Relaxed point defects in In6Li6Mg6Te17Se (P1)

Each is one defect in a periodic cell, named by the atoms that it adds and removes. Nearby atoms may have rearranged, and its site needn't be the most stable one. Unless it was free, the lattice is the bulk crystal's, which may come from another functional.

One interstitial Se atom (In12Li12Mg12Se3Te34, charge -3, atomic moments summing to 0.6 μB), loosely relaxed in r2SCAN:
73
Lattice="13.6563 -0.008 -0.0056 -0.0138 0.0029 14.8498 -6.7979 -11.8014 -7.4208" pbc="T T T"
Te -0.035 -9.227 -4.663
Te 4.594 -9.178 -4.463
Te -4.485 -9.159 -4.404
Li 2.236 -10.544 -3.764
In 0.04 -6.611 -3.728
In 6.905 -10.457 -3.591
Mg 4.569 -6.516 -3.61
Li 9.065 -6.527 -3.593
Mg -2.221 -10.513 -3.517
Te 2.193 -10.531 -0.985
Se -2.209 -10.495 -0.924
Te 0.008 -6.531 -0.859
Te 11.351 -2.603 -0.887
Te 2.436 -2.517 -0.882
Te 9.194 -6.795 -0.85
Te 4.517 -6.695 -0.81
Te 6.841 -10.49 -0.739
Te 6.795 -2.991 -0.729
Mg 4.691 -0.831 -0.274
Li 8.931 -1.172 -0.154
In 0.078 -1.337 -0.064
In -0.058 -9.237 -0.021
Mg -2.345 -5.247 0.016
Li 2.354 -5.145 0.027
Li -4.302 -9.369 0.109
Mg 4.4 -9.295 0.127
In 6.919 -5.565 0.118
Te 9.111 -1.343 2.684
Te 4.591 -1.233 2.66
Te -0.134 -9.191 2.782
Te -2.317 -5.244 2.814
Te 2.311 -5.247 2.783
Te 0.014 -1.311 2.82
Te 4.403 -9.308 2.923
Te -4.458 -9.248 2.87
Te 6.845 -5.409 2.974
Li 2.35 -2.612 3.641
In 6.835 -2.619 3.586
In 6.853 -10.426 3.692
In 0.025 -6.523 3.676
Mg 11.328 -2.618 3.702
Mg 4.462 -6.655 3.81
Li 9.162 -6.682 3.847
Li 1.959 -10.775 4.105
Mg -2.363 -10.671 4.238
Se -0.294 -11.801 5.388
Te 2.267 -2.616 6.404
Te -0.032 -6.617 6.491
Te 11.327 -2.619 6.504
Te 6.774 -2.486 6.452
Te 6.896 -10.446 6.552
Te 9.036 -6.489 6.58
Te 4.535 -6.447 6.606
Te 2.604 -10.31 6.711
Se -2.891 -10.156 6.769
In -0.198 -9.564 7.162
Mg 4.438 -1.142 7.332
Mg -2.296 -5.268 7.431
In 0.018 -1.397 7.435
Li 9.079 -1.276 7.445
Li 2.203 -5.205 7.487
In 6.824 -5.118 7.483
Mg 4.727 -9.03 7.614
Li -4.735 -8.947 7.752
Te 4.335 -1.301 10.062
Te 9.154 -1.344 10.133
Te -2.296 -5.279 10.241
Te 2.285 -5.255 10.255
Te 6.808 -5.121 10.303
Te 0 -1.359 10.284
Li 2.285 -2.682 11.224
Mg 11.306 -2.658 11.163
In 6.749 -2.281 11.269

Te in place of one Li atom (In12Li11Mg12Se2Te35, charge +3), relaxed in r2SCAN:
72
Lattice="13.6563 -0.008 -0.0056 -0.0138 0.0029 14.8498 -6.7979 -11.8014 -7.4208" pbc="T T T"
Te -4.465 -9.205 -4.612
Te 4.876 -9.07 -4.589
Te -0.448 -9.056 -4.543
Te 2.25 -10.499 -4.329
In 7.078 -10.611 -3.585
Li 9.082 -6.624 -3.634
Mg 4.456 -6.4 -3.551
In -0.028 -6.311 -3.64
Mg -2.506 -10.643 -3.31
Te 2.211 -10.498 -1.218
Te 9.06 -6.629 -0.919
Te 2.311 -2.584 -0.914
Te 6.766 -2.609 -0.921
Te 11.348 -2.617 -0.929
Se -2.268 -10.525 -0.773
Te 6.899 -10.465 -0.798
Te -0.046 -6.53 -0.829
Te 4.436 -6.521 -0.803
In -0.105 -9.238 -0.097
In 0.022 -1.323 -0.089
Mg 4.503 -1.147 -0.05
Mg 4.514 -9.18 -0.036
In 6.832 -5.294 -0.031
Mg -2.425 -5.227 0.024
Li 9.068 -1.458 -0.031
Li -4.36 -9.199 0.088
Li 2.228 -5.121 0.115
Te 0.035 -9.267 2.769
Te 4.489 -9.278 2.783
Te -4.495 -9.151 2.826
Te -2.356 -5.272 2.819
Te 6.867 -5.287 2.829
Te 2.275 -5.224 2.818
Te 9.108 -1.611 2.778
Te 0.042 -1.367 2.785
Te 4.524 -1.261 2.783
In 6.891 -10.472 3.635
In 0.006 -6.55 3.582
Mg 4.497 -6.615 3.662
Li 9.109 -6.626 3.849
Li 2.312 -2.66 3.757
In 6.637 -2.681 3.822
Li 2.305 -10.56 3.901
Mg -2.321 -10.49 3.865
Mg 11.525 -2.723 3.861
Se -2.252 -10.504 6.485
Te 6.867 -10.44 6.495
Te -0.062 -6.547 6.46
Te 4.469 -6.48 6.47
Te 2.322 -2.568 6.482
Te 9.082 -6.635 6.564
Te 6.788 -2.578 6.612
Te 11.351 -2.578 6.592
Te 2.2 -10.466 7.336
Li -4.376 -9.279 7.425
In -0.285 -9.128 7.421
Mg 4.651 -9.039 7.41
In 6.829 -5.316 7.415
Mg -2.38 -5.227 7.445
Li 2.214 -5.166 7.407
Li 9.09 -1.278 7.449
In 0.063 -1.368 7.469
Mg 4.468 -1.178 7.52
Te 2.237 -5.266 10.152
Te -2.395 -5.231 10.244
Te 9.044 -1.223 10.208
Te 6.803 -5.284 10.264
Te 0.011 -1.372 10.291
Te 4.47 -1.295 10.295
In 6.804 -2.577 11.08
Mg 11.268 -2.587 11.121
Li 2.278 -2.702 11.211

Te in place of one In atom (In11Li12Mg12Se2Te35, charge +1), loosely relaxed in r2SCAN:
72
Lattice="13.6563 -0.008 -0.0056 -0.0138 0.0029 14.8498 -6.7979 -11.8014 -7.4208" pbc="T T T"
Te -4.442 -9.183 -4.606
Te -0.025 -9.237 -4.571
Te 4.507 -9.193 -4.593
In 6.887 -10.407 -3.839
Mg 4.479 -6.562 -3.66
In 0.008 -6.546 -3.717
Li 2.271 -10.525 -3.63
Li 9.09 -6.626 -3.624
Mg -2.302 -10.506 -3.446
Te 6.901 -10.255 -0.961
Te 2.244 -10.522 -0.896
Te -0.045 -6.576 -0.869
Te 9.057 -6.616 -0.888
Te 4.469 -6.525 -0.866
Te 6.789 -2.585 -0.859
Se -2.218 -10.472 -0.847
Te 2.318 -2.569 -0.849
Te 11.327 -2.616 -0.843
In -0.036 -9.259 0.007
Mg -2.375 -5.262 0.037
In 6.815 -5.284 0.003
In 0.012 -1.321 -0.022
Li -4.29 -9.206 0.092
Mg 4.448 -9.146 0.06
Li 2.224 -5.174 0.083
Li 9.072 -1.288 0.085
Mg 4.509 -1.127 0.05
Te 4.534 -9.228 2.85
Te -2.34 -5.297 2.832
Te 6.812 -5.285 2.848
Te 2.25 -5.235 2.829
Te -0.009 -1.318 2.84
Te 9.075 -1.285 2.821
Te -4.486 -9.224 2.858
Te -0.037 -9.244 2.856
Te 4.512 -1.274 2.868
Mg 11.305 -2.653 3.638
In -0.003 -6.55 3.691
Li 2.265 -2.647 3.714
In 6.824 -2.596 3.7
Li 2.266 -10.538 3.785
In 6.88 -10.42 3.781
Mg 4.476 -6.578 3.757
Li 9.079 -6.636 3.78
Mg -2.318 -10.51 3.998
Te 2.217 -10.532 6.516
Te -0.057 -6.595 6.548
Te 9.048 -6.6 6.519
Te 11.263 -2.711 6.473
Te 2.325 -2.559 6.527
Se -2.241 -10.49 6.589
Te 6.839 -10.411 6.619
Te 4.457 -6.516 6.553
Te 6.766 -2.601 6.556
In -0.059 -9.288 7.426
In 6.805 -5.3 7.446
Li -4.357 -9.231 7.465
Mg 4.429 -9.162 7.459
Mg -2.377 -5.339 7.506
Li 2.201 -5.232 7.518
Te -0.021 -1.27 7.474
Li 9.042 -1.276 7.507
Mg 4.571 -1.072 7.501
Te 2.242 -5.232 10.239
Te 9.091 -1.303 10.226
Te -2.343 -5.278 10.281
Te 6.809 -5.279 10.284
Te 4.521 -1.275 10.284
Te 0.025 -1.386 10.553
In 6.835 -2.587 11.144
Mg 11.248 -2.672 11.229
Li 2.374 -2.708 11.281

Mg in place of one Se atom (In12Li12Mg13SeTe34, charge -1, atomic moments summing to 0.4 μB), relaxed in r2SCAN:
72
Lattice="13.6563 -0.008 -0.0056 -0.0138 0.0029 14.8498 -6.7979 -11.8014 -7.4208" pbc="T T T"
Te -0.069 -9.253 -4.471
Te 4.569 -9.188 -4.529
Te -4.369 -9.278 -4.346
Li 2.296 -10.585 -3.713
In 6.894 -10.502 -3.689
Li 9.092 -6.613 -3.658
In 0.027 -6.518 -3.666
Mg 4.486 -6.545 -3.657
Mg -2.263 -10.637 -3.184
Te 2.151 -10.544 -0.999
Te 6.741 -2.506 -0.987
Te 6.761 -10.606 -0.871
Te 4.528 -6.569 -0.876
Te 9.062 -6.532 -0.915
Te 11.36 -2.655 -0.903
Te 2.346 -2.591 -0.928
Te 0.026 -6.551 -0.848
In -0.254 -9.364 -0.168
In 6.809 -5.165 -0.071
Mg 4.375 -9.264 -0.01
Mg -2.302 -5.256 0.048
Li 2.291 -5.174 0.045
In 0.031 -1.39 0.011
Li 9.101 -1.348 0.006
Mg 4.463 -1.131 0.048
Mg -2.781 -10.476 0.5
Li 7.976 -8.578 0.479
Te -4.188 -9.321 2.569
Te 4.541 -9.246 2.722
Te 6.817 -5.34 2.779
Te 2.198 -5.155 2.789
Te 9.16 -1.384 2.753
Te 0.143 -9.25 2.861
Te -2.275 -5.272 2.851
Te 0.022 -1.379 2.881
Te 4.582 -1.303 2.905
Mg 4.35 -6.648 3.563
Li 9.212 -6.705 3.725
In 0.034 -6.601 3.719
In 6.913 -2.664 3.661
Mg 11.371 -2.669 3.819
Li 2.294 -2.633 3.803
Li 2.399 -10.501 3.865
Mg -2.12 -10.442 4.005
In 6.995 -8.714 4.362
Te 4.525 -6.66 6.439
Te 2.066 -2.852 6.496
Te 6.86 -2.701 6.515
Se -2.248 -10.493 6.594
Te 2.234 -10.527 6.619
Te 9.205 -6.715 6.56
Te -0.032 -6.631 6.596
Te 11.283 -2.644 6.598
Te 6.909 -10.513 6.759
Mg 4.37 -1.672 7.242
In 6.877 -5.436 7.329
In -0.074 -9.306 7.506
Mg 4.551 -9.272 7.537
Li 2.288 -5.388 7.532
Mg -2.317 -5.247 7.524
Li 9.088 -1.231 7.53
Li -4.375 -9.326 7.683
In -0.047 -1.458 7.679
Te 4.558 -1.18 10.058
Te 6.803 -5.271 10.189
Te 2.258 -5.213 10.246
Te -2.318 -5.262 10.304
Te 9.185 -1.273 10.258
Te -0.016 -1.052 10.37
In 6.874 -2.537 10.976
Mg 11.504 -2.593 11.134
Li 2.149 -2.542 11.128

Mg in place of one Te atom (In12Li12Mg13Se2Te33, charge -1, atomic moments summing to 0.4 μB), loosely relaxed in r2SCAN:
72
Lattice="13.6563 -0.008 -0.0056 -0.0138 0.0029 14.8498 -6.7979 -11.8014 -7.4208" pbc="T T T"
Te -0.149 -9.239 -4.627
Te 4.366 -9.091 -4.586
Te -4.749 -9.305 -4.247
In -0.068 -6.534 -3.793
Mg 4.335 -6.492 -3.758
Li 2.201 -10.491 -3.7
Li 9.056 -6.669 -3.663
Mg -2.437 -10.489 -3.434
In 6.516 -10.189 -2.751
Te 2.319 -10.535 -0.93
Te -0.117 -6.608 -0.919
Te 9.027 -6.581 -0.894
Te 4.434 -6.434 -0.928
Te 6.807 -2.542 -0.898
Se -2.142 -10.575 -0.831
Te 11.361 -2.599 -0.838
Te 2.28 -2.523 -0.815
Mg 4.722 -9.163 -0.47
In 0.029 -9.294 -0.032
Li -4.009 -9.078 0.045
Li 2.144 -5.16 0.012
In 6.782 -5.232 -0.013
Mg 4.503 -1.116 0.018
Mg -2.408 -5.217 0.055
Li 9.113 -1.271 0.078
In 0.007 -1.38 0.306
Mg 6.968 -10.807 1.118
Te 4.696 -9.289 2.647
Te 2.225 -5.307 2.743
Te -4.668 -9.362 2.827
Te -0.083 -9.259 2.828
Te 6.793 -5.256 2.829
Te 9.121 -1.312 2.814
Te 4.522 -1.25 2.822
Te -2.379 -5.279 2.855
Te -0.085 -1.128 3.12
Mg 4.471 -6.641 3.645
Li 2.312 -10.503 3.657
In -0.038 -6.55 3.679
Li 2.247 -2.673 3.7
In 6.832 -2.543 3.7
Li 9.041 -6.68 3.782
Mg -2.361 -10.572 3.929
Mg 11.336 -2.64 3.859
In 6.759 -10.572 4.2
Te 2.192 -10.515 6.433
Te 4.513 -6.597 6.446
Te 2.608 -2.828 6.404
Se -2.321 -10.469 6.542
Te -0.069 -6.593 6.53
Te 6.969 -2.618 6.549
In 0.481 -0.992 6.543
Te 9.116 -6.685 6.561
Te 11.6 -2.573 6.611
Te 6.812 -10.403 6.924
In -0.105 -9.288 7.358
In 6.836 -5.336 7.372
Mg -2.365 -5.177 7.444
Mg 4.61 -1.264 7.403
Li 2.258 -5.289 7.481
Li 9.299 -1.336 7.452
Mg 4.341 -9.144 7.552
Li -4.371 -9.219 7.81
Te 6.754 -5.29 10.231
Te 2.11 -5.095 10.219
Te 4.487 -1.326 10.238
Te 9.092 -1.311 10.205
Te -2.419 -5.238 10.258
Te -0.055 -1.243 10.358
In 6.827 -2.595 11.09
Mg 11.32 -2.609 11.215
Li 2.185 -2.555 11.301
